Relaxed point defects in InAsTe3 (R3m)

Each is one defect in a periodic cell, named by the atoms that it adds and removes. Nearby atoms may have rearranged, and its site needn't be the most stable one. Unless it was free, the lattice is the bulk crystal's, which may come from another functional.

In in place of one Te atom (As10In11Te29, charge -3), relaxed in r2SCAN+rVV10:
50
Lattice="-10.4191 3.6093 0 -4.1676 -4.8124 -9.88 -6.2514 -6.0155 9.88" pbc="T T T"
In -12.496 -2.203 -8.357
In -8.409 -2.344 -8.295
In -12.443 0.01 -6.418
Te -14.617 -3.663 -6.301
Te -6.241 -3.678 -6.334
Te -10.322 -3.632 -6.311
As -8.37 -4.704 -4.552
As -14.557 -1.091 -4.585
As -10.66 -1.034 -4.602
As -16.537 -4.715 -4.471
As -6.45 -1.182 -4.52
As -12.482 -4.836 -4.435
Te -12.496 -2.394 -3.068
Te -6.15 -6.05 -3.045
Te -14.497 -6.002 -2.994
Te -10.444 -5.965 -2.981
Te -8.202 -2.502 -2.968
Te -4.103 -2.518 -3.026
Te -10.469 1.092 -3.01
Te -16.606 -7.228 -0.167
Te -8.396 -7.065 -0.1
Te -12.579 0.004 0.132
Te -4.187 0.007 0.08
Te -12.45 -7.18 0.2
Te -14.645 -3.57 0.179
Te -6.297 -3.59 0.184
Te -10.475 -3.512 0.152
Te -8.353 0.07 0.162
In -16.847 -4.841 1.491
In -10.299 -8.496 1.565
In -2.071 -1.162 1.637
In -12.555 -4.762 1.737
In -8.424 -4.801 1.668
In -10.457 -1.112 1.688
In -6.248 -1.149 1.707
In -14.633 -1.18 1.76
Te -14.564 -6.068 3.607
Te -10.338 -6.011 3.621
Te -12.482 -2.473 3.639
Te -8.302 -2.454 3.641
Te -4.15 -2.455 3.617
Te -6.21 -5.999 3.684
As -8.387 -7.374 5.388
As -10.344 -3.752 5.377
As -6.232 -3.664 5.356
As -14.605 -3.539 5.405
Te -12.501 -4.954 6.89
Te -8.333 -4.846 6.893
Te -14.584 -1.267 6.921
Te -6.343 -6.032 9.785
